Relaxed surfaces of HgSn13Se26 (P-1)

Miller indices refer to the conventional cell with roughly a = 13.9 Å, b = 13.9 Å, c = 8.7 Å, alpha = 93.5°, beta = 123.5°, gamma = 120.0°. A slab's termination, or an adsorbate's site, needn't be the most stable one. Unless it was free, the lattice is the bulk crystal's, which may come from another functional.

A (001) slab (2 Hg, 52 Se and 26 Sn atoms), relaxed in r2SCAN+rVV10 with the first 40 atoms held:
80
Lattice="13.8573 0 0 6.9453 12.0105 0 0 0 25.5477" pbc="T T F"
Sn 8.054 0.241 10.252
Sn 4.334 1.198 10.348
Sn 6.965 4.002 10.27
Sn 3.175 4.92 10.265
Sn 16.002 8.582 10.34
Sn 14.337 2.156 10.364
Sn 13.32 5.84 10.358
Sn 9.614 6.782 10.371
Sn 5.879 7.682 10.356
Sn 12.296 9.524 10.353
Sn 8.583 10.445 10.446
Sn 18.651 11.362 10.442
Sn 10.617 3.112 10.459
Se 6.463 1.811 11.885
Se 2.645 2.763 11.899
Se 5.336 5.532 11.885
Se 15.483 6.424 11.906
Se 11.745 7.384 11.945
Se 14.432 10.141 11.905
Se 10.107 0.886 11.96
Se 12.803 3.699 11.976
Se 9.012 4.629 11.961
Se 8.027 8.299 11.973
Se 18.106 9.212 11.954
Se 10.718 11.076 11.96
Se 6.946 11.992 11.957
Hg 4.813 3.354 13.571
Se 8 0.283 15.237
Se 14.472 2.078 15.182
Se 10.681 3.009 15.167
Se 6.981 3.944 15.244
Se 13.377 5.822 15.183
Se 9.626 6.726 15.186
Se 5.854 7.642 15.183
Se 15.998 8.577 15.238
Se 12.324 9.505 15.189
Se 8.545 10.418 15.17
Se 18.684 11.334 15.198
Se 4.29 1.175 15.258
Se 3.164 4.897 15.258
Hg 13.865 0.027 6.227
Se 2.173 0.591 8.835
Se 8.569 2.472 8.767
Se 4.813 3.364 8.77
Se 14.899 4.296 8.759
Se 11.179 5.212 8.822
Se 7.5 6.153 8.769
Se 17.598 7.062 8.752
Se 13.872 7.98 8.774
Se 10.14 8.936 8.812
Se 6.423 9.839 8.845
Se 16.597 10.729 8.757
Se 12.81 11.672 8.75
Se 12.199 1.543 8.853
Sn 12.831 3.635 16.701
Sn 11.76 7.345 16.731
Sn 8.008 8.262 16.727
Sn 10.161 0.875 16.772
Sn 2.662 2.709 16.845
Sn 9.151 4.583 16.82
Sn 5.352 5.525 16.81
Sn 18.14 9.198 16.78
Sn 14.424 10.13 16.795
Sn 10.675 10.975 16.811
Sn 6.963 11.947 16.756
Sn 6.441 1.784 16.859
Sn 15.438 6.463 16.874
Se 12.298 1.507 18.313
Se 11.268 5.188 18.326
Se 7.484 6.133 18.342
Se 10.144 8.843 18.333
Se 6.435 9.794 18.326
Se 2.134 0.551 18.364
Se 8.574 2.409 18.378
Se 4.819 3.353 18.362
Se 14.911 4.236 18.367
Se 17.634 7.048 18.383
Se 13.842 7.982 18.381
Se 16.557 10.741 18.358
Se 12.825 11.646 18.383

A (010) slab (2 Hg, 52 Se and 26 Sn atoms), relaxed in r2SCAN+rVV10 with the first 43 atoms held:
80
Lattice="8.7051 0 0 1.043 11.5464 0 0 0 35.1241" pbc="T T F"
Se 4.759 8.26 12.054
Sn 7.332 7.409 12.248
Se 1.225 6.609 12.435
Se 6.441 4.914 12.853
Sn 9.062 4.075 13.053
Se 2.977 3.236 13.254
Se 8.193 1.541 13.671
Sn 2.087 0.74 13.859
Se 5.703 11.436 14.053
Se 2.241 9.812 14.518
Sn 4.806 8.952 14.688
Se 7.371 8.057 14.886
Se 3.894 6.452 15.32
Sn 6.435 5.577 15.461
Se 9.063 4.728 15.667
Se 5.628 3.077 16.134
Sn 8.181 2.187 16.277
Se 2.098 1.471 16.503
Se 8.395 11.265 16.935
Sn 2.335 10.556 17.153
Se 4.891 9.628 17.335
Se 1.404 8.029 17.79
Sn 3.953 7.165 17.957
Se 6.519 6.269 18.128
Hg 9.181 5.433 18.378
Se 3.137 4.597 18.628
Sn 5.704 3.701 18.799
Se 8.253 2.838 18.967
Se 4.766 1.238 19.422
Sn 7.321 0.31 19.603
Se 2.304 11.147 19.821
Se 7.558 9.395 20.254
Sn 1.475 8.679 20.48
Se 4.028 7.789 20.622
Se 0.593 6.139 21.089
Sn 3.221 5.289 21.295
Se 5.763 4.414 21.436
Se 2.285 2.809 21.871
Sn 4.85 1.914 22.068
Se 7.415 1.054 22.239
Se 4.997 10.976 22.703
Sn 7.57 10.126 22.898
Se 1.463 9.325 23.085
Se 6.157 2.503 6.382
Hg 8.201 3.673 7.074
Se 1.172 5.463 7.157
Sn 3.833 4.444 7.336
Se 3.011 1.933 7.998
Se 9.092 11.526 8.128
Sn 5.638 0.937 8.382
Se 5.754 10.08 8.807
Se 2.205 8.377 9.169
Sn 8.542 9.356 9.332
Se 7.421 6.905 9.571
Sn 1.313 6.017 9.809
Se 3.855 5.054 10.032
Se 0.362 3.498 10.396
Sn 2.942 2.603 10.601
Se 5.556 1.752 10.858
Se 2.053 0.109 11.216
Sn 5.636 10.75 11.432
Se 8.226 9.967 11.842
Se 6.739 7.545 23.334
Sn 0.645 6.825 23.752
Se 3.253 5.981 23.878
Se 8.456 4.248 24.217
Sn 2.395 3.489 24.442
Se 4.865 2.5 24.741
Se 1.346 1.005 25.035
Sn 4.92 11.495 25.448
Se 7.504 10.64 25.617
Sn 6.503 8.102 25.873
Se 4.114 9.044 25.957
Se 9.195 7.449 26.34
Sn 8.346 4.895 26.744
Se 2.345 4.361 27.035
Se 5.999 5.892 27.159
Sn 1.561 1.928 27.45
Se 3.614 0.672 28.082
Se 7.952 2.675 28.161

A (12-1) slab (3 Hg, 78 Se and 39 Sn atoms), relaxed in r2SCAN+rVV10 with the first 54 atoms held:
120
Lattice="11.5934 0 0 4.2933 20.3424 0 0 0 29.3445" pbc="T T F"
Se 5.927 5.676 11.722
Se 8.085 15.834 11.679
Sn 10.617 19.798 11.906
Se 9.143 3.565 12.042
Se 11.303 13.654 12.041
Sn 13.849 17.745 12.223
Se 0.713 1.465 12.415
Se 2.797 11.49 12.39
Sn 5.548 15.553 12.582
Se 5.961 9.39 12.764
Se 8.093 19.643 12.764
Sn 8.78 13.5 12.9
Se 9.176 7.28 13.083
Se 11.311 17.464 13.127
Sn 11.78 11.256 13.25
Se 12.357 5.177 13.437
Se 14.511 15.409 13.458
Sn 3.407 9.088 13.625
Se 3.965 3.004 13.812
Se 6.179 13.236 13.809
Sn 6.621 7.042 13.975
Se 7.073 0.859 14.137
Se 9.248 11.087 14.127
Sn 9.792 4.929 14.299
Se 12.437 8.947 14.502
Se 14.564 19.121 14.473
Sn 1.363 2.784 14.672
Hg 3.51 12.956 14.672
Se 6.176 16.964 14.843
Se 4.049 6.79 14.872
Sn 4.529 0.639 15.045
Se 7.247 4.71 15.208
Se 9.366 14.825 15.218
Sn 11.992 18.869 15.369
Se 10.355 2.565 15.532
Se 12.435 12.675 15.535
Sn 3.613 16.823 15.72
Se 1.963 0.392 15.907
Se 4.103 10.502 15.887
Sn 6.833 14.655 16.094
Se 7.302 8.447 16.218
Se 9.437 18.631 16.261
Sn 9.834 12.411 16.444
Se 10.52 6.268 16.58
Se 12.653 16.521 16.581
Sn 13.065 10.358 16.762
Se 2.014 4.104 16.929
Se 4.223 14.421 16.954
Sn 4.765 8.166 17.121
Se 5.178 2.004 17.302
Se 7.31 12.257 17.303
Sn 7.996 6.113 17.439
Se 12.686 20.235 17.622
Se 10.528 10.077 17.666
Se 4.355 2.107 6.711
Se 11.789 20.324 7.119
Se 14.809 18.18 7.355
Hg 11.131 0.214 7.485
Se 11.534 2.639 7.455
Se 6.406 16.133 7.824
Sn 2.331 2.329 8.2
Se 9.774 14.292 8.277
Sn 5.297 0.388 8.474
Se 12.859 12.009 8.537
Se 4.41 9.86 8.894
Sn 12.549 18.567 8.858
Se 2.608 0.061 9.348
Se 7.613 7.815 9.261
Sn 4.302 16.445 9.285
Sn 7.496 14.46 9.511
Se 10.849 5.803 9.623
Se 9.974 18.313 9.647
Sn 10.644 12.38 9.824
Se 13.237 16.179 9.855
Se 2.68 3.989 10.146
Sn 2.166 10.182 10.164
Se 4.839 14.082 10.428
Se 5.86 1.835 10.58
Sn 5.363 8.101 10.553
Se 8.034 12.056 10.628
Sn 8.55 6.021 10.871
Se 13.281 20.03 10.893
Se 11.128 9.908 11.005
Sn 11.681 3.949 11.233
Se 4.915 17.935 11.32
Se 2.729 7.745 11.38
Sn 3.273 1.658 11.598
Sn 11.047 3.911 17.746
Se 2.105 7.976 18.025
Se 4.291 18.166 17.965
Sn 2.639 1.619 18.111
Se 7.485 16.003 18.34
Se 5.333 5.881 18.451
Sn 10.063 19.89 18.473
Se 10.58 13.855 18.717
Se 8.46 3.734 18.764
Sn 13.25 17.81 18.792
Se 13.775 11.829 18.917
Se 11.64 1.579 19.199
Sn 4.854 15.729 19.18
Se 5.376 9.732 19.489
Sn 7.97 13.531 19.521
Se 8.639 7.598 19.698
Se 7.764 20.108 19.722
Sn 11.117 11.451 19.833
Se 11.712 5.508 19.997
Sn 2.719 9.466 20.06
Se 11.001 18.096 20.084
Sn 6.065 7.344 20.486
Se 14.203 16.051 20.45
Se 5.754 13.902 20.808
Sn 9.023 5.181 20.87
Sn 11.989 3.24 21.145
Se 8.84 11.619 21.067
Se 12.208 9.778 21.521
Se 2.787 2.93 21.889
Hg 3.189 5.354 21.86
Se 3.805 7.731 21.989
Se 6.825 5.587 22.226
Se 9.965 3.462 22.633

A (2-30) slab (3 Hg, 78 Se and 39 Sn atoms), relaxed in r2SCAN+rVV10 with the first 53 atoms held:
120
Lattice="8.7051 0 0 1.5185 27.2388 0 0 0 28.9897" pbc="T T F"
Sn 4.568 9.329 11.7
Se 5.571 15.419 11.654
Se 3.552 3.223 11.794
Sn 2.097 12.256 11.982
Se 3.09 18.313 11.953
Se 0.987 6.107 12.128
Hg 0 0 12.238
Se 9.236 21.132 12.347
Se 7.133 8.926 12.523
Sn 8.126 14.983 12.493
Se 6.671 24.016 12.681
Se 4.653 11.82 12.821
Sn 5.656 17.91 12.775
Se 4.18 26.913 13.047
Sn 3.13 20.78 13.09
Se 2.066 14.711 13.183
Se 8.823 2.56 13.376
Sn 9.224 23.572 13.466
Se 8.221 17.507 13.554
Se 6.204 5.376 13.714
Se 5.703 20.401 13.876
Sn 6.747 26.488 13.855
Se 3.656 8.265 14.049
Sn 2.745 2.191 14.169
Se 3.141 23.302 14.167
Se 1.166 11.178 14.356
Sn 8.824 5.01 14.495
Se 9.296 26.081 14.634
Sn 6.198 7.83 14.821
Se 7.32 13.957 14.823
Se 5.287 1.756 14.94
Sn 3.715 10.771 15.135
Se 4.759 16.858 15.114
Se 2.739 4.644 15.276
Se 2.241 19.752 15.435
Sn 1.237 13.687 15.523
Se 8.825 7.461 15.614
Se 8.395 22.548 15.806
Se 6.281 10.346 15.943
Sn 7.332 16.48 15.9
Sn 4.806 19.349 16.214
Se 5.809 25.44 16.169
Se 3.79 13.244 16.308
Se 1.81 1.095 16.467
Sn 2.335 22.277 16.497
Se 1.225 16.127 16.643
Hg 8.943 10.021 16.752
Se 7.955 3.914 16.861
Se 7.371 18.946 17.037
Sn 8.364 25.003 17.007
Se 5.391 6.797 17.196
Sn 4.375 0.692 17.289
Se 4.891 21.84 17.335
Se 6.115 5.989 6.687
Se 3.21 8.612 7.081
Hg 1.242 17.009 7.231
Se 9.229 11.369 7.534
Se 6.828 14.369 7.799
Se 4.358 17.248 8.129
Sn 8.042 5.494 8.255
Sn 5.359 7.94 8.348
Se 1.695 4.674 8.446
Se 1.716 19.998 8.495
Sn 2.725 10.632 8.666
Se 7.824 22.899 8.85
Sn 8.889 13.476 9.05
Se 7.992 7.873 9.24
Se 5.316 25.779 9.162
Se 5.389 10.47 9.358
Sn 6.482 16.416 9.396
Se 2.854 13.266 9.61
Sn 3.945 19.296 9.692
Se 1.006 1.17 9.835
Sn 1.314 22.058 10.005
Se 7.076 4.05 10.208
Se 9.058 16.058 10.18
Se 6.567 19.002 10.443
Sn 7.462 24.956 10.368
Se 4.526 6.818 10.576
Sn 3.421 0.609 10.707
Se 4.006 21.844 10.726
Sn 1.034 3.647 10.884
Se 1.977 9.655 10.977
Se 1.415 24.671 11.085
Se 8.103 12.493 11.345
Se 6.083 0.332 11.433
Sn 7.108 6.484 11.463
Sn 1.835 3.535 17.527
Se 2.859 9.687 17.552
Se 2.364 24.756 17.636
Se 9.047 12.587 17.898
Se 6.971 0.366 18.007
Sn 7.909 6.373 18.107
Sn 5.518 9.413 18.282
Se 6.47 15.403 18.269
Se 4.419 3.204 18.412
Se 3.888 18.273 18.542
Sn 2.988 12.307 18.618
Se 1.868 5.972 18.781
Se 1.414 21.2 18.85
Sn 9.139 15.231 18.989
Se 7.935 8.854 19.153
Sn 6.516 17.968 19.3
Se 7.607 23.998 19.37
Sn 4.006 20.844 19.598
Se 5.074 26.79 19.629
Se 0.953 2.148 19.75
Se 5.13 11.482 19.83
Sn 1.591 23.76 19.932
Se 2.613 14.362 20.144
Sn 7.748 26.618 20.316
Se 7.254 5.349 20.547
Se 8.74 17.282 20.487
Sn 3.592 2.076 20.639
Sn 0.907 4.525 20.735
Se 6.111 19.999 20.86
Se 3.668 22.891 21.183
Se 9.951 25.873 21.443
Se 5.746 1.4 21.901
Se 2.838 4.028 22.3

A (10-1) slab (2 Hg, 52 Se and 26 Sn atoms), relaxed in r2SCAN+rVV10 with the first 40 atoms held:
80
Lattice="10.9931 0 0 -2.8758 11.231 0 0 0 31.6368" pbc="T T F"
Se -0.026 5.916 11.775
Se 5.498 5.894 11.829
Sn 8.237 5.822 11.858
Se 8.232 3.216 12.439
Se 2.774 3.24 12.508
Sn 5.49 3.266 12.491
Se 0.093 0.636 13.194
Sn 2.85 0.623 13.217
Se 5.54 0.63 13.153
Se -0.043 9.204 13.795
Se 5.481 9.191 13.778
Sn 8.213 9.152 13.774
Sn 5.506 6.542 14.461
Se 8.239 6.539 14.486
Se 2.782 6.561 14.475
Se 0.067 3.932 15.118
Sn 2.8 3.928 15.144
Se 5.524 3.91 15.13
Sn 0.093 1.319 15.831
Se 2.825 1.28 15.827
Se 8.349 1.267 15.81
Sn 5.456 9.848 16.388
Se 8.213 9.835 16.411
Se 2.765 9.841 16.452
Sn 2.815 7.205 17.114
Se 5.532 7.231 17.097
Se 0.073 7.255 17.166
Sn 0.069 4.649 17.747
Se 2.808 4.577 17.776
Se 8.332 4.554 17.829
Sn 8.322 1.938 18.432
Se 0.097 1.971 18.447
Se 5.638 1.914 18.501
Sn 2.809 10.471 19.137
Se 5.502 10.489 19.082
Hg 8.306 10.471 19.137
Se 0.116 10.452 19.193
Se 8.397 7.74 19.828
Sn 0.172 7.773 19.842
Se 2.855 7.797 19.774
Sn -0.261 1.918 6.911
Se 8.025 1.819 7.158
Se 7.862 10.525 7.507
Se 2.602 10.471 7.811
Se 5.189 7.882 8.018
Sn 5.286 10.457 8.036
Se 2.338 5.323 8.334
Se -0.119 8.033 8.533
Sn 2.661 7.894 8.654
Se 8.234 5.25 9.045
Sn -0.08 5.435 9.227
Se -0.094 2.685 9.577
Se 5.492 2.652 9.821
Sn 8.173 2.66 9.756
Hg -2.799 11.151 10.263
Se -0.06 11.224 10.511
Sn 2.63 11.224 10.504
Se 5.342 11.201 10.563
Se 8.2 8.492 11.141
Se 2.658 8.491 11.203
Sn -0.047 8.569 11.185
Se 5.695 5.169 20.364
Sn 8.46 5.048 20.498
Se 0.162 5.156 20.47
Se 2.934 2.541 21.042
Sn 5.688 2.498 21.108
Se 8.398 2.464 21.139
Se 2.789 11.135 21.821
Se -2.617 11.049 21.912
Sn 0.045 11.114 21.911
Sn 8.401 8.419 22.338
Se 0.085 8.433 22.522
Sn 5.677 5.953 22.847
Se 8.402 5.77 23.108
Se 5.96 8.5 23.158
Se 3.067 6.178 23.312
Sn 3.04 3.674 23.365
Se 5.58 3.351 23.778
Se 3.147 0.408 24.509
Se 1.629 2.139 24.81

A (-411) slab (4 Hg, 104 Se and 52 Sn atoms), relaxed in r2SCAN+rVV10:
160
Lattice="16.7877 0 0 4.6709 20.259 0 0 0 26.9652" pbc="T T F"
Se 4.501 0.928 7.047
Se 3.789 8.501 7.046
Se 17.051 10.169 7.02
Se 13.515 11.698 7.033
Se 9.937 13.267 7.03
Se 16.344 18.364 7.024
Se 12.764 19.775 7.048
Se 10.975 5.913 7.145
Se 7.372 7.184 7.117
Se 6.585 15.061 7.058
Se 19.867 16.574 7.104
Se 0.706 1.96 7.18
Se 14.297 4.019 7.152
Hg 15.478 0.135 7.692
Sn 18.5 18.319 8.542
Sn 19.007 9.711 8.676
Sn 15.453 11.317 8.7
Sn 11.866 12.884 8.672
Sn 14.728 19.395 8.739
Sn 6.483 0.569 8.763
Sn 2.902 1.91 8.773
Sn 16.164 3.589 8.833
Sn 5.729 8.277 8.771
Sn 8.453 14.536 8.76
Sn 5.002 16.195 8.775
Sn 12.77 5.288 8.895
Sn 9.276 6.855 8.869
Se 1.753 4.003 10.055
Se 4.478 10.261 10.204
Se 17.761 11.788 10.195
Se 14.245 13.374 10.175
Se 10.766 14.932 10.207
Se 17.53 16.089 10.197
Se 8.783 1.022 10.284
Se 5.223 2.485 10.262
Se 8 8.762 10.342
Se 7.299 16.532 10.302
Se 13.926 17.426 10.299
Se 17.006 19.873 10.322
Se 11.881 3.336 10.405
Se 8.431 4.87 10.374
Se 15.053 5.628 10.355
Se 4.866 6.397 10.391
Se 18.135 7.921 10.401
Se 14.637 9.483 10.382
Se 11.1 11.048 10.395
Se 7.613 12.653 10.394
Se 4.141 14.284 10.363
Se 20.703 18.193 10.362
Se 10.351 18.895 10.358
Se 2.129 0.105 10.471
Se 15.384 1.72 10.501
Se 11.534 7.2 10.487
Hg 16.588 13.865 11.67
Sn 19.706 16.239 11.847
Sn 16.208 17.809 11.805
Sn 4.439 0.516 11.91
Sn 7.083 6.732 11.913
Sn 3.616 8.323 11.913
Sn 16.887 9.83 11.897
Sn 13.376 11.453 11.875
Sn 9.874 13.001 11.89
Sn 6.38 14.587 11.913
Sn 12.633 19.255 11.862
Sn 0.884 2.07 11.955
Sn 14.134 3.633 11.996
Sn 10.618 5.175 11.969
Se 6.655 0.831 13.404
Se 3.125 2.384 13.392
Se 5.823 8.608 13.438
Se 19.105 10.169 13.405
Se 15.634 11.711 13.429
Se 12.1 13.311 13.41
Se 18.82 14.189 13.445
Se 8.622 14.839 13.43
Se 15.282 15.745 13.402
Se 5.117 16.442 13.433
Se 18.387 18.013 13.425
Se 14.861 19.566 13.367
Se 9.736 3.167 13.541
Se 16.426 3.922 13.469
Se 6.218 4.737 13.532
Se 2.713 6.341 13.536
Se 9.303 6.99 13.521
Se 12.489 9.468 13.536
Se 5.512 12.571 13.527
Se 11.697 17.257 13.497
Se 16.796 0.09 13.561
Se 13.261 1.613 13.598
Se 12.84 5.434 13.563
Se 16.022 7.868 13.555
Se 9.018 11.011 13.56
Se 8.21 18.795 13.573
Sn 17.504 16.004 14.996
Sn 13.989 17.546 14.969
Sn 10.451 19.109 15.01
Sn 2.225 0.404 15.055
Sn 15.49 1.924 15.103
Sn 8.417 4.94 15.118
Sn 4.955 6.593 15.052
Sn 18.248 8.179 15.076
Sn 14.746 9.727 15.09
Sn 11.235 11.35 15.068
Sn 7.719 12.856 15.052
Sn 4.251 14.447 15.052
Sn 11.915 3.371 15.16
Hg 11.535 7.314 15.295
Se 4.535 0.815 16.494
Se 16.589 13.979 16.478
Se 12.739 19.459 16.465
Se 11.117 1.307 16.643
Se 0.984 2.284 16.607
Se 7.419 2.986 16.603
Se 7.194 6.895 16.602
Se 3.722 8.526 16.571
Se 17.022 10.132 16.57
Se 13.486 11.696 16.583
Se 3.335 12.417 16.623
Se 9.987 13.258 16.564
Se 6.469 14.782 16.574
Se 13.069 15.552 16.61
Se 19.692 16.31 16.591
Se 16.242 17.844 16.56
Se 14.197 3.753 16.666
Se 4.036 4.647 16.663
Se 6.112 18.694 16.703
Se 19.34 20.157 16.681
Se 10.592 5.09 16.768
Se 17.356 6.248 16.758
Se 13.877 7.805 16.791
Se 10.361 9.392 16.77
Se 6.857 10.918 16.761
Se 9.582 17.177 16.91
Sn 18.847 14.324 18.096
Sn 15.352 15.892 18.071
Sn 11.958 17.59 18.132
Sn 0.181 0.351 18.202
Sn 13.394 1.784 18.226
Sn 6.333 4.985 18.19
Sn 2.881 6.643 18.205
Sn 5.606 12.902 18.194
Sn 8.433 19.269 18.193
Sn 16.257 8.296 18.293
Sn 12.67 9.863 18.265
Sn 9.115 11.469 18.289
Sn 9.622 2.86 18.423
Hg 7.974 0.785 19.273
Se 3.963 13.996 19.849
Se 17.148 15.267 19.821
Se 13.826 17.16 19.813
Se 10.629 19.219 19.785
Se 15.359 1.404 19.917
Se 11.779 2.816 19.941
Se 8.256 4.606 19.861
Se 4.75 6.118 19.908
Se 18.185 7.912 19.935
Se 14.608 9.482 19.932
Se 11.071 11.011 19.945
Se 7.546 12.679 19.92
Se 6.834 20.251 19.918

A (10-1) slab (4 Hg, 104 Se and 52 Sn atoms), relaxed in r2SCAN+rVV10:
160
Lattice="10.9931 0 0 5.2415 22.4621 0 0 0 31.6196" pbc="T T F"
Se 12.167 9.639 6.734
Sn 10.724 22.263 7.106
Se 10.609 11.298 7.164
Se 7.919 22.196 7.296
Se 10.71 19.689 7.627
Se 8.317 8.281 7.83
Hg 13.77 22.285 7.781
Se 5.421 19.617 7.908
Sn 10.878 8.056 8.24
Se 7.998 17.072 8.198
Sn 8.215 19.645 8.206
Se 10.893 5.54 8.32
Se 5.59 5.792 8.609
Se 13.768 17.025 8.626
Se 8.092 3.119 8.702
Sn 8.307 5.699 8.87
Se 5.343 14.436 8.899
Sn 5.499 17.02 8.883
Se 2.973 3.197 9.143
Se 11.086 14.556 9.178
Sn 5.64 3.184 9.528
Sn 13.83 14.421 9.543
Se 13.694 11.848 9.694
Se 8.228 11.86 9.735
Sn 11.088 11.896 9.723
Se 5.555 0.54 9.83
Sn 2.856 0.554 9.841
Se 11.114 0.641 9.814
Se 5.467 9.167 10.408
Sn 8.193 9.249 10.395
Sn 5.32 20.422 10.43
Se 13.581 20.4 10.496
Se 10.954 9.188 10.554
Se 8.051 20.423 10.705
Se 2.801 6.541 11.128
Sn 5.511 6.573 11.195
Se 10.916 17.809 11.184
Sn 13.633 17.779 11.221
Se 8.247 6.57 11.316
Se 5.376 17.833 11.37
Se 8.181 15.196 11.737
Sn 2.78 3.915 11.818
Se 11.055 3.926 11.755
Sn 10.907 15.16 11.802
Se 5.541 3.94 12.008
Se 13.652 15.19 12.04
Sn 8.18 12.568 12.321
Sn 11.059 1.312 12.418
Se 5.452 12.533 12.413
Se 10.88 12.489 12.394
Se 2.791 1.295 12.476
Se 8.339 1.276 12.472
Sn 5.428 9.898 13.019
Se 8.169 9.884 13.035
Se 2.742 9.849 13.078
Se 5.309 21.121 13.092
Sn 13.559 21.093 13.1
Se 10.875 21.083 13.162
Sn 2.781 7.229 13.781
Se 11.047 7.247 13.834
Se 5.5 7.283 13.79
Sn 10.92 18.435 13.822
Se 13.632 18.495 13.848
Se 8.188 18.49 13.883
Se 2.795 4.597 14.436
Sn 11.052 4.635 14.413
Se 10.897 15.793 14.45
Sn 8.176 15.87 14.403
Se 8.326 4.561 14.507
Se 5.455 15.814 14.504
Se 8.194 13.188 15.017
Sn 8.334 1.945 15.101
Se 11.083 1.967 15.085
Sn 5.452 13.191 15.052
Se 13.754 13.151 15.14
Se 5.648 1.904 15.189
Se 5.492 10.509 15.708
Se 11.1 10.428 15.838
Sn 2.801 10.483 15.777
Hg 8.294 10.475 15.784
Hg 5.442 21.697 15.836
Sn 10.934 21.69 15.842
Se 13.629 21.744 15.782
Se 8.243 21.664 15.912
Se 2.846 7.807 16.431
Se 8.404 7.744 16.535
Sn 11.153 7.765 16.518
Se 10.974 19.022 16.48
Se 5.541 18.985 16.603
Sn 8.283 18.982 16.568
Se 11.161 5.149 17.113
Se 8.28 16.359 17.115
Se 5.699 5.114 17.184
Sn 8.435 5.075 17.207
Sn 5.56 16.303 17.216
Se 13.832 16.38 17.17
Se 5.547 13.682 17.737
Se 2.994 2.427 17.83
Sn 5.713 2.482 17.838
Se 8.44 2.464 17.786
Se 11.096 13.678 17.772
Sn 13.809 13.738 17.798
Se 2.861 11.09 18.458
Se 8.426 11.052 18.528
Sn 11.169 11.079 18.52
Se 10.993 22.323 18.542
Se 5.566 22.288 18.585
Sn 8.308 22.275 18.6
Se 5.703 8.415 19.143
Se 11.148 8.434 19.148
Sn 8.428 8.398 19.202
Se 8.284 19.64 19.206
Se 13.848 19.684 19.225
Sn 5.556 19.605 19.299
Se 2.953 5.771 19.612
Se 11.076 16.983 19.579
Sn 5.714 5.796 19.802
Sn 13.821 17.013 19.817
Se 8.432 5.785 19.864
Se 5.554 16.977 19.883
Se 8.36 14.34 20.249
Se 11.24 3.14 20.304
Sn 2.983 3.137 20.425
Sn 11.095 14.394 20.399
Se 13.813 14.364 20.436
Se 5.693 3.169 20.492
Se 5.684 11.75 20.915
Se 8.533 0.523 21.065
Se 11.147 11.773 21.124
Sn 0.301 0.461 21.224
Se 3.027 0.544 21.212
Sn 8.415 11.751 21.189
Se 8.373 9.069 21.805
Se 2.938 9.17 21.79
Sn 5.638 9.156 21.778
Se 5.507 20.313 21.885
Se 11.035 20.324 21.926
Sn 13.64 20.276 21.897
Sn 2.854 6.526 22.091
Sn 10.899 17.752 22.076
Se 13.643 17.617 22.442
Se 5.521 6.513 22.477
Sn 8.236 15.153 22.736
Se 8.392 17.737 22.72
Sn 11.18 4.012 22.75
Se 11.395 6.591 22.918
Se 2.904 3.918 23.011
Se 10.96 15.147 22.994
Se 8.594 4.171 23.299
Sn 8.609 1.654 23.38
Sn 5.521 12.528 23.414
Se 5.738 15.101 23.422
Se 8.314 12.556 23.712
Se 11.17 1.43 23.79
Hg 10.958 9.888 23.838
Se 3.025 12.483 23.992
Se 5.816 9.977 24.324
Sn 3.011 9.909 24.513
Se 14.12 20.875 24.455
Se 7.319 0.072 24.886
